Relaxed point defects in PbBiVO5 (C2/m)

Each is one defect in a periodic cell, named by the atoms that it adds and removes. Nearby atoms may have rearranged, and its site needn't be the most stable one. Unless it was free, the lattice is the bulk crystal's, which may come from another functional.

One O vacancy (Bi10O49Pb10V10, charge +2), loosely relaxed in r2SCAN:
79
Lattice="-6.6575 8.3426 0.0374 3.9767 8.3426 6.5578 9.3384 2.7809 -6.6326" pbc="T T T"
O 6.816 4.189 -5.241
O 6.926 7.085 -5.245
Bi 8.916 5.621 -5.012
Bi 2.273 8.251 -4.931
O 4.542 8.433 -4.694
O 6.914 9.83 -4.595
V 6.221 2.839 -4.409
V 6.217 8.315 -4.252
O 2.871 6.033 -3.978
O 9.492 7.936 -3.979
O 2.83 11.287 -4.032
O 0.285 11.135 -2.692
O 6.508 13.559 -2.716
O 6.411 7.918 -2.579
V 2.125 11.129 -2.505
V 3.123 5.616 -2.314
V 9.766 8.263 -2.322
O 11.453 8.257 -1.986
O -1.815 8.535 -2.009
O 2.436 4.117 -1.884
O 4.796 5.528 -1.931
O 9.09 9.767 -1.782
Bi 7.089 5.735 -1.673
O 2.53 9.688 -1.734
Bi 7.312 11.196 -1.698
Bi 0.452 8.11 -1.638
O 2.472 12.433 -1.471
O 9.094 12.503 -1.504
O 2.461 1.405 -1.397
O 9.066 7.005 -1.354
O 2.437 6.843 -1.283
Pb 11.55 11.102 -0.853
Pb -1.828 5.397 -0.809
Pb -1.721 11.054 -0.793
Pb 4.917 13.995 -0.799
Pb 4.814 8.298 -0.723
O 0.106 4.083 -0.079
O 6.684 9.816 -0.066
O 6.722 15.389 -0.098
O 0.005 1.441 -0.026
O 0.132 9.643 -0.043
O 6.651 12.432 0.012
O -0.003 12.589 0.024
O 6.684 18.02 -0.045
O 6.593 6.891 0.054
O -0.145 6.993 0.104
Pb -4.848 8.337 0.816
Pb 8.435 8.272 0.799
Pb 1.867 11.205 0.777
Pb 8.444 13.904 0.75
Pb 1.802 5.622 0.871
O -2.38 9.791 1.269
O 4.055 18.17 1.313
O 4.24 15.28 1.362
O 4.253 6.921 1.489
O 4.145 9.691 1.473
O -2.478 12.513 1.633
Bi -0.476 8.469 1.684
Bi 6.146 11.028 1.66
O 4.236 12.518 1.656
Bi -0.516 13.814 1.708
O -4.796 11.001 1.908
O 1.875 13.944 1.925
O 1.858 8.111 2.01
O 8.5 11.281 2.134
V -3.113 11.037 2.248
V 3.55 8.276 2.288
V 3.563 13.972 2.273
O 6.746 8.564 2.599
O 0.177 11.029 2.579
O 3.898 8.264 3.967
O 3.829 14.202 3.965
V 0.421 11.114 4.272
V 0.456 16.771 4.301
O 2.091 11.241 4.641
Bi 4.531 11.043 4.849
O -0.287 12.517 4.944
Bi -2.148 14.036 4.887
O -0.154 15.322 5.028

One V vacancy (Bi10O50Pb10V9, charge -5), loosely relaxed in r2SCAN:
79
Lattice="-6.6575 8.3426 0.0374 3.9767 8.3426 6.5578 9.3384 2.7809 -6.6326" pbc="T T T"
O 6.725 4.163 -4.992
Bi 2.245 8.704 -4.866
Bi 8.9 4.946 -4.795
O 6.678 7.01 -4.831
O 4.564 8.818 -4.581
V 6.276 8.56 -4.353
O 2.766 11.249 -4.396
V 6.175 2.674 -4.322
O 6.685 8.874 -2.733
O -0.127 10.86 -2.61
O 6.572 14.11 -2.515
V 3.136 5.467 -2.369
V 9.812 8.445 -2.4
O 11.532 8.517 -2.246
O 4.804 5.3 -2.105
O 2.627 7.081 -2.148
O -1.88 8.03 -2.075
O 2.586 1.38 -1.741
Bi 7.289 5.507 -1.666
O 9.17 6.999 -1.73
Bi 0.628 8.514 -1.667
Bi 7.101 11.106 -1.693
O 4.941 11.169 -1.644
O 9.234 9.741 -1.458
O 9.263 12.57 -1.396
O 2.388 4.356 -1.248
Pb 4.464 8.949 -1.127
Pb 11.634 11.079 -1.123
O 2.277 12.663 -1.022
Pb 4.454 13.327 -1.008
O 2.283 9.582 -0.934
Pb -1.702 5.678 -0.832
Pb -1.873 11.199 -0.771
O 6.657 18.043 -0.17
O 0.011 1.463 -0.135
O 6.801 6.834 -0.054
O 0.228 7.047 -0.042
O -0.301 9.637 -0.008
O 6.773 9.791 -0.015
O 6.759 12.429 0.041
O -0.202 12.588 -0.01
O -0.071 4.092 0.072
O 6.755 15.488 0.194
Pb 1.839 11.167 0.632
Pb -4.833 8.315 0.747
Pb 8.42 8.321 0.699
Pb 8.407 13.902 0.757
Pb 1.689 5.376 0.912
O -2.297 6.941 1.197
O 4.183 9.687 1.266
O 4.195 12.566 1.339
O 4.197 18.113 1.315
O 4.18 6.888 1.407
O -2.484 12.403 1.514
Bi 6.173 11.127 1.633
Bi -0.517 13.992 1.639
Bi -0.469 8.286 1.662
O 4.283 15.354 1.824
O -2.548 9.616 1.878
O 8.463 10.888 2.016
O 1.878 13.982 2.045
O 1.869 8.321 2.054
V 3.575 8.325 2.155
O -4.844 11.143 2.188
V 3.576 13.897 2.301
O 6.764 8.141 2.44
V -3.118 11.116 2.458
O 0.032 5.878 2.587
O 6.784 13.311 2.583
O -0.053 11.122 2.758
O 3.976 8.44 3.811
O 3.916 13.592 3.969
V 0.423 16.573 4.18
V 0.477 11.145 4.354
O 2.211 11.146 4.442
Bi 4.432 11.324 4.894
Bi -2.174 13.669 4.97
O -0.317 15.252 4.998
O -0.147 12.507 5.254

One Bi vacancy (Bi9O50Pb10V10, charge -3), loosely relaxed in r2SCAN:
79
Lattice="-6.6575 8.3426 0.0374 3.9767 8.3426 6.5578 9.3384 2.7809 -6.6326" pbc="T T T"
O 6.868 7.006 -5.377
O 6.882 4.144 -4.979
Bi 8.859 5.675 -5.01
Bi 2.217 8.153 -4.954
O 4.532 8.498 -4.716
V 6.223 8.295 -4.403
V 6.218 2.749 -4.233
O 3.015 6.079 -3.959
O 2.721 11.047 -4.024
O 6.497 7.938 -2.75
O -0.114 11.024 -2.512
V 9.809 8.222 -2.364
V 3.144 5.633 -2.301
V 3.03 11.094 -2.33
O 11.523 8.167 -2.153
O 2.373 4.15 -1.983
O 4.707 11.057 -2.048
O 4.797 5.361 -1.878
O -1.839 8.38 -1.882
Bi 7.122 5.62 -1.725
O 2.416 1.351 -1.581
Bi 0.471 8.33 -1.585
O 9.294 9.651 -1.63
O 9.063 6.936 -1.463
O 2.407 9.725 -1.467
O 2.409 12.504 -1.541
O 9.58 12.644 -1.406
O 2.45 6.866 -1.305
Pb 4.99 8.735 -0.967
Pb 5.026 13.641 -0.914
Pb -1.733 5.546 -0.843
Pb -1.801 11.201 -0.788
Pb 11.426 10.998 -0.748
O 0.1 4.115 -0.075
O 6.588 6.909 -0.053
O 6.743 15.289 -0.115
O 6.642 17.912 -0.065
O -0.081 1.48 0.006
O -0.007 12.618 0.008
O -0.06 7.074 0.106
O -0.045 9.694 0.067
O 6.66 9.736 0.092
O 6.569 12.533 0.263
Pb 8.42 8.425 0.586
Pb 8.463 13.691 0.643
Pb 1.751 11.197 0.721
Pb 1.748 5.724 0.867
Pb -4.964 8.219 0.888
O 4.303 15.126 1.218
O 4.093 9.65 1.348
O -2.501 12.505 1.386
O -2.488 9.762 1.528
O 4.121 18.044 1.536
O -2.423 6.971 1.674
Bi 6.196 11.042 1.676
Bi -0.47 14.023 1.677
O 4.202 6.9 1.828
Bi -0.588 8.482 1.81
O 4.151 12.42 1.818
O 1.788 8.156 1.938
O 1.845 13.914 1.881
O 8.488 11.184 2.036
O -4.844 11.116 2.071
V 3.538 13.953 2.237
V 3.461 8.372 2.295
V -3.135 11.182 2.279
O 0.064 5.352 2.586
O 6.829 8.064 2.623
O 0.175 10.857 2.584
O -2.723 11.367 3.931
O 3.838 14.339 3.885
O 3.659 8.71 3.977
V 0.577 11.192 4.235
V 0.456 16.621 4.339
O 2.251 11.606 4.37
Bi 4.456 11 4.807
O -0.236 12.541 4.92
Bi -2.189 13.806 4.867
O -0.2 15.291 5.203

One Pb vacancy (Bi10O50Pb9V10, charge -2), loosely relaxed in r2SCAN:
79
Lattice="-6.6575 8.3426 0.0374 3.9767 8.3426 6.5578 9.3384 2.7809 -6.6326" pbc="T T T"
O 6.874 4.117 -5.111
Bi 8.907 5.377 -4.968
O 7.02 6.897 -4.872
Bi 2.288 8.524 -4.922
O 4.57 8.054 -4.665
V 6.215 2.74 -4.309
V 6.249 8.334 -4.336
O 2.863 5.187 -3.989
O 2.697 11.004 -3.863
O 6.497 8.603 -2.666
O -0.19 11.134 -2.568
O 6.444 13.658 -2.593
V 9.766 8.389 -2.398
V 3.122 5.52 -2.324
V 3.081 11.077 -2.222
O 11.449 8.235 -2.06
O 4.802 5.63 -1.993
O -1.881 8.438 -1.887
O 4.782 11.06 -1.921
O 2.408 1.481 -1.835
O 9.03 6.939 -1.846
O 2.439 7.008 -1.833
Bi 7.144 5.442 -1.736
Bi 0.514 8.356 -1.696
Bi 7.095 11.16 -1.736
O 9.107 12.519 -1.688
O 9.134 9.703 -1.493
O 2.411 9.713 -1.377
O 2.422 12.484 -1.441
O 2.442 4.252 -1.348
Pb 11.607 11.154 -0.853
Pb -1.781 5.56 -0.751
Pb 4.912 8.338 -0.835
Pb 4.888 14.005 -0.767
Pb -1.857 10.945 -0.731
O -0.026 1.473 -0.089
O 6.708 6.856 -0.116
O 0.072 7 -0.059
O 6.616 18.025 -0.093
O -0.028 9.626 0.013
O 6.654 9.818 -0.041
O 6.65 12.46 -0.044
O -0.059 12.566 0.023
O 6.674 15.394 -0.005
O -0.022 4.091 0.079
Pb 8.458 8.381 0.684
Pb 1.741 11.079 0.824
Pb 8.454 13.995 0.765
Pb 1.847 5.399 0.856
O -2.434 6.859 1.367
O 4.186 6.997 1.384
O -2.483 9.807 1.471
O 4.221 9.752 1.524
O 4.225 12.529 1.498
O 4.229 18.045 1.537
O 4.301 15.302 1.573
Bi -0.508 8.182 1.652
Bi 6.173 11.175 1.651
Bi -0.454 13.944 1.676
O -2.412 12.565 1.778
O 1.82 8.466 1.925
O 8.516 10.993 1.882
O 1.883 13.958 1.886
O 1.836 3.059 1.96
V 3.519 8.351 2.223
V 3.563 13.922 2.276
V -3.138 11.117 2.351
O 6.894 8.236 2.477
O 0.168 5.922 2.552
O 0.12 11.388 2.628
O 3.816 8.236 3.908
O 3.807 13.894 3.975
V 0.417 16.69 4.226
V 0.426 11.186 4.3
O 2.122 11.176 4.593
Bi 4.482 11.172 4.906
Bi -2.141 13.969 4.94
O -0.229 15.261 4.91
O -0.238 12.503 5.213

One interstitial O atom (Bi10O51Pb10V10, charge -2), loosely relaxed in r2SCAN:
81
Lattice="-6.6575 8.3426 0.0374 3.9767 8.3426 6.5578 9.3384 2.7809 -6.6326" pbc="T T T"
O 7.049 4.098 -4.959
O 6.903 6.972 -5.01
Bi 8.965 5.668 -4.912
Bi 2.167 8.312 -4.942
O 4.499 8.257 -4.766
V 6.188 8.396 -4.404
V 6.236 2.733 -4.298
O 3.579 12.222 -3.791
O 2.424 9.965 -3.384
O 6.453 8.6 -2.73
O 6.339 13.559 -2.655
O -0.221 10.96 -2.551
V 3.153 5.543 -2.456
V 9.798 8.392 -2.466
V 3.184 11.217 -2.45
O 4.84 5.484 -2.172
O 11.478 8.281 -2.086
O -1.858 8.212 -2.007
O 9.114 6.914 -1.916
O 2.591 7.07 -1.929
O 4.773 10.871 -1.794
Bi 7.166 5.52 -1.738
Bi 0.802 8.719 -1.683
Bi 7.082 11.166 -1.733
O 2.493 1.39 -1.626
O 9.114 9.69 -1.56
O 2.45 4.289 -1.491
O 2.284 12.34 -1.438
O 9.1 12.514 -1.357
Pb -1.676 5.851 -0.867
Pb 4.706 8.531 -0.904
O 2.509 9.697 -0.838
Pb 11.571 11.239 -0.792
Pb 4.852 14.003 -0.842
Pb -1.823 11.182 -0.726
O 6.701 15.333 -0.199
O 6.83 6.921 -0.122
O 0.158 7.165 -0.089
O 6.614 12.498 -0.076
O 0.072 1.575 0.013
O -0.016 4.217 -0.039
O -0.117 9.783 0.032
O 6.651 9.882 -0.011
O -0.107 12.673 0.008
O 6.613 18.007 -0.028
Pb 8.467 13.989 0.642
Pb 1.83 5.64 0.711
Pb -4.791 8.405 0.72
Pb 8.446 8.488 0.656
Pb 1.854 11.143 0.796
O -2.503 6.961 1.325
O -2.729 9.863 1.34
O 4.17 12.499 1.331
O 4.211 7.053 1.376
O 4.105 15.233 1.471
O 4.17 18.039 1.472
Bi -0.446 8.38 1.632
Bi 6.173 11.266 1.639
Bi -0.431 14.107 1.649
O 4.201 9.792 1.765
O 8.538 11.138 1.849
O 1.87 3.393 1.853
O -2.251 12.55 1.867
O 1.821 8.355 2
O 1.822 13.785 2.078
V 3.524 13.822 2.245
V 3.522 8.332 2.317
V -3.189 11.206 2.32
O 6.785 13.645 2.427
O 0.187 5.837 2.485
O 6.82 8.212 2.49
O 0.02 10.676 2.678
O 3.943 13.644 3.906
O 3.82 8.063 3.994
V 0.451 16.656 4.228
V 0.44 10.993 4.289
O 2.165 10.916 4.545
Bi 4.445 11.298 4.853
O -0.192 12.472 4.878
Bi -2.192 14.009 4.858
O -0.239 15.302 5.072

One interstitial O atom (Bi10O51Pb10V10, charge -3, atomic moments summing to 0.9 μB), loosely relaxed in r2SCAN:
81
Lattice="-6.6575 8.3426 0.0374 3.9767 8.3426 6.5578 9.3384 2.7809 -6.6326" pbc="T T T"
O 7.052 4.081 -4.983
O 6.865 6.973 -4.968
Bi 2.157 8.288 -4.951
Bi 9.023 5.572 -4.852
O 4.488 8.305 -4.755
V 6.187 8.412 -4.402
V 6.24 2.729 -4.3
O 3.537 12.22 -3.865
O 2.369 9.927 -3.442
O 6.467 8.664 -2.731
O 6.34 13.553 -2.651
O -0.197 10.976 -2.551
V 3.148 5.548 -2.464
V 9.821 8.39 -2.487
V 3.09 11.149 -2.399
O 4.827 5.478 -2.208
O 11.5 8.239 -2.11
O 9.129 6.884 -2.042
O -1.861 8.248 -1.992
O 2.593 7.082 -1.934
O 4.798 10.884 -1.768
Bi 6.99 11.162 -1.753
O 2.474 1.411 -1.658
Bi 7.219 5.477 -1.738
Bi 0.786 8.704 -1.701
O 2.46 4.291 -1.487
O 9.155 9.638 -1.519
O 2.282 12.407 -1.319
O 9.147 12.518 -1.327
Pb -1.662 5.835 -0.856
Pb 4.714 8.564 -0.947
O 2.504 9.722 -0.873
Pb 4.824 13.983 -0.852
Pb 11.576 11.242 -0.804
Pb -1.831 11.168 -0.744
O 6.707 15.314 -0.217
O 6.923 6.897 -0.122
O 0.159 7.167 -0.097
O 6.6 12.499 -0.078
O 0.096 1.554 0.004
O -0.001 4.213 -0.038
O -0.108 9.787 0.018
O 6.64 9.879 -0.003
O -0.164 12.678 0.023
O 6.6 17.994 -0.025
Pb 8.461 13.983 0.622
Pb 1.815 5.627 0.696
Pb 8.46 8.524 0.668
Pb 1.837 11.17 0.8
Pb -4.823 8.393 0.854
O -2.471 6.951 1.305
O 4.226 7.076 1.342
O -2.712 9.882 1.342
O 4.171 12.498 1.345
O 4.04 15.228 1.432
O 4.149 18.027 1.468
Bi -0.439 8.379 1.633
Bi 6.165 11.27 1.641
Bi -0.428 14.135 1.649
O 4.215 9.808 1.799
O 1.879 3.408 1.853
O 8.542 11.134 1.864
O -2.258 12.574 1.91
O 1.836 8.388 1.965
O 1.81 13.731 2.129
V 3.528 8.335 2.303
V -3.181 11.216 2.329
V 3.515 13.822 2.25
O 6.764 13.649 2.424
O 0.218 5.946 2.48
O 6.827 8.213 2.497
O -0.021 10.67 2.703
O 3.972 13.709 3.9
O 3.803 8.023 3.976
V 0.445 16.665 4.238
V 0.45 10.986 4.299
O 2.182 10.902 4.513
Bi 4.464 11.292 4.876
O -0.173 12.462 4.921
Bi -2.18 13.995 4.863
O -0.23 15.296 5.05

One interstitial V atom (Bi10O50Pb10V11, charge +5), loosely relaxed in r2SCAN:
81
Lattice="-6.6575 8.3426 0.0374 3.9767 8.3426 6.5578 9.3384 2.7809 -6.6326" pbc="T T T"
O 6.891 4.206 -5.288
O 6.861 7.079 -5.32
Bi 8.789 5.591 -5.044
Bi 2.152 8.316 -4.921
O 6.879 9.778 -4.667
O 4.509 8.408 -4.624
V 6.318 2.849 -4.367
V 6.175 8.258 -4.276
O 2.692 5.91 -4.101
O 2.825 11.217 -3.893
O 0.148 11.217 -2.713
O 6.098 13.136 -2.694
O -0.1 6.076 -2.569
O 6.489 7.766 -2.622
V 3.062 5.692 -2.455
V 9.871 8.328 -2.424
O 4.767 5.485 -2.221
V 3.172 11.033 -2.223
O 11.532 8.228 -2.024
O -1.831 8.576 -1.998
O 4.857 10.636 -2.005
O 2.442 1.481 -1.858
Pb 4.487 2.883 -1.836
O 2.36 4.238 -1.803
Bi 7.093 5.768 -1.821
O 9.117 6.916 -1.79
Bi 0.515 8.283 -1.662
Bi 7.015 11.188 -1.683
O 9.219 9.675 -1.64
O 2.484 7.015 -1.521
O 9.078 12.602 -1.473
O 2.422 9.732 -1.37
O 2.793 12.411 -1.241
Pb -1.797 5.534 -0.808
Pb 4.794 8.407 -0.8
Pb 11.516 11.15 -0.802
Pb 4.774 14.037 -0.778
O 0.002 4.118 -0.1
O 6.704 15.452 -0.078
O 0.1 1.484 -0.003
O 6.757 6.794 -0.016
O 0.014 7.069 0.049
O 6.698 9.785 0.02
O 6.548 12.44 0.015
O 6.659 18.084 0.043
O -0.048 9.797 0.123
O -0.596 12.452 0.258
Pb 1.871 5.468 0.635
Pb 8.534 8.417 0.646
Pb 8.372 13.946 0.732
Pb 2.398 11.278 0.855
Pb -4.912 8.26 0.971
V -0.822 10.966 1.041
O -2.482 10.318 1.141
O 4.148 15.322 1.336
O 4.152 18.129 1.375
O 4.267 6.966 1.464
O 4.191 9.76 1.483
Bi 6.175 11.098 1.668
O 4.253 12.537 1.765
Bi -0.404 14.267 1.89
O 1.743 3.234 1.972
Bi -0.327 7.853 1.987
O 1.9 8.26 2.034
O 1.906 13.83 2.025
V 3.58 8.313 2.301
O 8.528 11.208 2.261
V 3.574 14.043 2.34
O 0.247 5.794 2.473
O 6.87 8.009 2.539
V -3.318 11.231 2.487
O 0.047 10.98 2.557
O -2.385 12.615 2.583
O 3.938 8.276 3.959
V 0.41 11.133 4.334
V 0.478 16.668 4.276
O 2.086 11.159 4.589
Bi 4.449 11.072 4.815
O -0.225 12.546 5.005
Bi -2.165 14.069 4.952
O -0.122 15.403 5.256

One interstitial V atom (Bi10O50Pb10V11, charge +4, atomic moments summing to 0.9 μB), loosely relaxed in r2SCAN:
81
Lattice="-6.6575 8.3426 0.0374 3.9767 8.3426 6.5578 9.3384 2.7809 -6.6326" pbc="T T T"
O 6.87 7.075 -5.314
O 6.879 4.187 -5.246
Bi 8.797 5.569 -5.023
Bi 2.154 8.292 -4.925
O 6.88 9.779 -4.652
O 4.509 8.422 -4.642
V 6.309 2.832 -4.324
V 6.178 8.255 -4.274
O 2.718 5.938 -4.101
O 2.827 11.268 -3.899
O 0.149 11.184 -2.673
O 6.185 13.164 -2.69
O -0.123 6.043 -2.598
O 6.462 7.753 -2.625
V 3.062 5.702 -2.445
V 9.863 8.323 -2.414
O 4.764 5.464 -2.198
V 3.162 11.061 -2.225
O 11.526 8.201 -2.005
O -1.828 8.592 -1.999
O 4.85 10.687 -2.005
O 2.434 1.488 -1.88
Pb 4.45 2.882 -1.788
O 2.347 4.238 -1.832
Bi 7.065 5.722 -1.757
O 9.099 6.919 -1.778
Bi 7.052 11.203 -1.701
Bi 0.496 8.325 -1.611
O 9.218 9.677 -1.626
O 2.49 7.012 -1.505
O 9.061 12.605 -1.505
O 2.418 9.75 -1.383
O 2.766 12.431 -1.242
Pb -1.791 5.49 -0.816
Pb 4.813 8.424 -0.806
Pb 11.506 11.139 -0.778
Pb 4.786 14.049 -0.813
O 0.012 4.091 -0.083
O 6.719 15.437 -0.083
O 0.089 1.464 0.005
O 6.732 6.852 -0.011
O 0.011 6.993 0.05
O 6.697 9.799 0.022
O 6.575 12.442 0.015
O 6.646 18.081 0.045
O -0.04 9.625 0.205
O -0.469 12.575 0.229
Pb 8.519 8.402 0.641
Pb 1.864 5.448 0.663
Pb 8.395 13.947 0.703
V -0.801 11.003 0.943
Pb 2.369 11.285 0.86
Pb -4.899 8.239 0.972
O -2.524 10.358 1.119
O 4.169 15.316 1.311
O 4.13 18.125 1.399
O 4.278 6.976 1.454
O 4.18 9.765 1.499
Bi 6.172 11.104 1.67
O 4.256 12.524 1.747
Bi -0.324 7.89 1.945
Bi -0.419 14.216 1.87
O 1.733 3.2 2.027
O 1.903 8.231 2.016
O 1.914 13.831 1.964
V 3.578 8.307 2.297
O 8.515 11.212 2.329
V 3.58 14.036 2.308
O 0.258 5.785 2.487
O 6.887 8.024 2.539
O 0.082 11.034 2.538
V -3.293 11.237 2.471
O -2.419 12.671 2.562
O 3.923 8.272 3.963
V 0.398 11.141 4.287
V 0.48 16.673 4.267
O 2.085 11.174 4.587
Bi 4.421 11.054 4.82
Bi -2.164 14.066 4.946
O -0.235 12.557 4.969
O -0.123 15.406 5.248

One interstitial Bi atom (Bi11O50Pb10V10, charge +5), loosely relaxed in r2SCAN:
81
Lattice="-6.6575 8.3426 0.0374 3.9767 8.3426 6.5578 9.3384 2.7809 -6.6326" pbc="T T T"
Pb 4.41 10.512 -5.45
O 7.108 3.989 -5.295
Bi 8.79 5.676 -5.108
O 6.768 6.816 -4.962
O 4.391 8.322 -4.573
V 6.21 2.806 -4.412
V 6.13 8.189 -4.158
O 9.332 8.043 -3.993
O 2.72 10.722 -3.963
O 2.764 5.601 -3.826
O 0.044 10.98 -2.726
O 6.411 14.168 -2.562
O 6.471 8.098 -2.493
V 9.8 8.276 -2.382
O 11.482 8.418 -2.268
V 3.073 10.989 -2.287
V 3.126 5.503 -2.165
O 4.769 11.04 -2.022
O 4.814 5.452 -1.899
Bi 7.314 5.721 -1.761
Bi 0.567 8.359 -1.569
O -1.885 8.472 -1.638
Bi 7.193 11.006 -1.624
O 2.443 12.456 -1.645
O 8.962 12.453 -1.553
O 9.108 9.635 -1.517
O 2.517 6.894 -1.354
O 9.255 6.947 -1.371
O 2.338 4.087 -1.342
O 2.515 9.654 -1.323
Pb 11.622 11.191 -0.998
Pb -1.342 11.337 -0.936
Pb 4.809 13.679 -0.807
Pb 4.761 8.378 -0.706
Pb -1.954 5.957 -0.518
Bi 2.493 2.027 -0.364
O 0.313 1.774 -0.324
O -0.298 4.317 -0.067
O 6.958 6.979 -0.025
O 0.106 9.794 0.032
O 6.605 12.345 -0.019
O 0.158 12.722 -0.041
O 6.473 15.285 -0.017
O 6.568 17.909 0.017
O -0.005 7.163 0.141
O 7.015 9.761 0.224
Pb 8.63 8.343 0.518
Pb 1.932 11.188 0.846
Pb 8.36 13.867 0.778
Pb 1.747 5.73 0.908
O 10.318 9.625 1.236
O 4.285 7.052 1.332
O 3.645 15.376 1.329
O -2.473 9.841 1.643
O 4.327 9.781 1.586
O -2.284 12.614 1.633
Bi 5.969 16.565 1.606
O 1.948 3.049 1.687
O 4.27 12.68 1.676
Bi -0.391 14.041 1.686
O -2.536 6.833 1.799
Bi -0.426 8.657 1.78
Bi 6.21 11.166 1.809
O 1.888 8.381 1.998
O 8.562 11.611 2.122
O 1.758 13.356 2.171
V 3.6 8.348 2.275
V 3.339 13.946 2.324
V -3.055 11.303 2.368
O 0.953 16.089 2.408
O 0.098 10.892 2.599
O 3.922 8.097 3.909
O 6.454 9.796 3.987
O 3.68 14.064 4.026
V 0.636 16.604 4.038
V 0.315 11.044 4.303
Bi 3.998 11.73 4.597
O 2.003 10.894 4.695
Bi -2.274 13.782 4.894
O -0.244 15.437 4.893
O -0.289 12.474 5.015

One interstitial Bi atom (Bi11O50Pb10V10, charge +3), loosely relaxed in r2SCAN:
81
Lattice="-6.6575 8.3426 0.0374 3.9767 8.3426 6.5578 9.3384 2.7809 -6.6326" pbc="T T T"
O 6.96 4.1 -5.026
Bi 9.024 5.111 -4.713
O 6.612 6.975 -4.72
O 6.83 9.666 -4.494
V 6.217 2.699 -4.335
O 4.287 8.553 -4.304
O 2.865 11.262 -4.073
O 2.852 5.706 -4.048
V 5.929 8.321 -3.889
O 6.775 13.658 -2.738
O -0.1 10.794 -2.636
V 9.767 8.339 -2.373
V 3.172 11.117 -2.353
V 3.122 5.576 -2.348
O 6.304 8.052 -2.236
O -1.866 8.238 -2.091
O 11.458 8.333 -2.101
O 4.813 5.382 -2.031
O 4.855 11.101 -2.006
Bi 7.037 5.784 -1.698
Bi 0.567 8.399 -1.652
Bi 7.164 11.173 -1.704
O 2.429 4.199 -1.583
O 9.096 6.994 -1.57
O 2.485 9.742 -1.562
O 9.117 9.701 -1.578
O 2.517 12.497 -1.614
Bi 0.576 2.689 -1.538
O 9.246 12.515 -1.512
O 2.58 6.942 -1.431
O 2.52 1.396 -1.311
Pb 4.927 13.851 -0.959
Pb -1.742 11.205 -0.873
Pb 11.524 11.052 -0.782
Pb 4.7 8.473 -0.556
O 6.711 12.481 -0.057
O 6.76 15.317 -0.101
O 6.69 17.928 -0.06
O 0.115 9.741 -0.013
O 6.628 9.873 -0.012
O 0.013 12.627 -0.02
O 0.073 1.326 0.09
O 6.546 6.895 0.095
O 0.225 3.93 0.246
O 0.166 7.142 0.152
Pb 1.883 11.255 0.637
Pb 8.385 8.436 0.691
Bi -1.162 5.508 0.766
Pb 2.201 5.648 0.777
Pb -4.789 8.164 0.825
Pb 8.5 13.79 0.768
O 4.159 15.279 1.065
O 4.23 12.562 1.236
O -2.368 9.709 1.334
O 4.13 18.055 1.334
O -2.502 12.485 1.478
O 4.179 9.808 1.607
Bi 6.086 16.554 1.56
O 4.215 6.979 1.709
Bi 6.175 11.164 1.673
Bi -0.596 13.822 1.672
Bi -0.308 8.7 1.807
O 8.509 11.227 1.905
V 3.669 13.959 2.047
O 1.886 13.89 2.123
O 1.896 8.38 2.224
O -4.726 10.821 2.174
V -3.032 10.987 2.26
O 0.107 5.523 2.52
V 3.587 8.439 2.463
O 0.224 10.87 2.52
O 6.772 8.864 2.566
O 4.153 14.113 3.659
O 3.962 8.548 4.117
V 0.488 11.067 4.232
V 0.416 16.845 4.237
Pb 1.742 13.992 4.429
O 2.163 11.318 4.531
O -0.272 15.305 4.696
O -0.227 12.546 4.783
Bi -2.223 13.88 4.871

One interstitial Bi atom (Bi11O50Pb10V10, charge +2, atomic moments summing to 0.8 μB), loosely relaxed in r2SCAN:
81
Lattice="-6.6575 8.3426 0.0374 3.9767 8.3426 6.5578 9.3384 2.7809 -6.6326" pbc="T T T"
O 6.979 4.094 -5.026
Bi 9.059 5.149 -4.724
O 6.54 6.973 -4.72
O 6.855 9.654 -4.591
V 6.221 2.722 -4.281
O 4.285 8.651 -4.314
O 2.862 5.888 -4.05
O 2.847 11.326 -4.046
V 5.931 8.357 -3.909
O 6.848 13.599 -2.755
O -0.068 10.847 -2.584
V 3.098 5.627 -2.35
V 9.786 8.311 -2.369
O 6.34 8.109 -2.254
V 3.188 11.111 -2.345
O 11.487 8.237 -2.106
O 4.778 5.455 -1.982
O -1.879 8.357 -1.969
O 4.877 11.046 -2.012
O 2.395 4.182 -1.792
Bi 7.029 5.78 -1.711
Bi 0.526 8.397 -1.654
Bi 7.211 11.105 -1.69
O 9.078 6.955 -1.584
O 2.492 9.72 -1.606
O 9.154 9.67 -1.512
O 2.557 12.476 -1.549
O 9.254 12.474 -1.528
O 2.495 1.499 -1.356
O 2.492 6.922 -1.37
Pb 4.998 13.849 -1.028
Pb -1.749 11.192 -0.872
Pb 11.507 11.08 -0.705
Pb 4.725 8.458 -0.576
O 6.762 12.429 -0.05
O -0.001 12.608 -0.052
O 6.81 15.34 -0.101
O 0.129 9.733 -0.003
O 6.658 9.827 0.019
O 6.632 17.943 -0.006
O 0.072 1.363 0.079
O 6.534 6.883 0.074
O 0.319 3.967 0.204
O 0.088 7.138 0.152
Bi -1.272 5.458 0.567
Pb 1.89 11.294 0.645
Pb 8.422 8.349 0.693
Pb 8.508 13.806 0.763
Pb 2.106 5.739 0.923
Pb -4.803 8.144 0.86
O 4.225 15.268 0.941
O 4.364 12.517 1.215
O -2.372 9.714 1.299
O 4.057 18.04 1.415
O -2.497 12.486 1.5
O 4.194 9.778 1.637
Bi 6.095 16.507 1.59
O 4.262 6.954 1.75
Bi 6.199 11.134 1.682
Bi -0.575 13.799 1.661
O 1.985 13.778 1.725
Bi -0.326 8.674 1.792
V 3.699 13.939 1.913
O 8.511 11.296 2.021
O 1.91 8.258 2.11
O -4.71 10.857 2.245
V -3.004 10.984 2.267
V 3.59 8.4 2.464
O 0.238 10.888 2.533
O 0.142 5.56 2.556
O 6.752 8.671 2.629
O 3.999 14.197 3.57
O 3.882 8.5 4.134
V 0.461 11.068 4.248
Pb 1.628 14.012 4.277
V 0.401 16.855 4.328
O 2.125 11.335 4.586
O -0.274 12.512 4.861
Bi -2.213 13.955 4.903
Bi 4.529 11.055 4.988
O -0.294 15.406 5.053
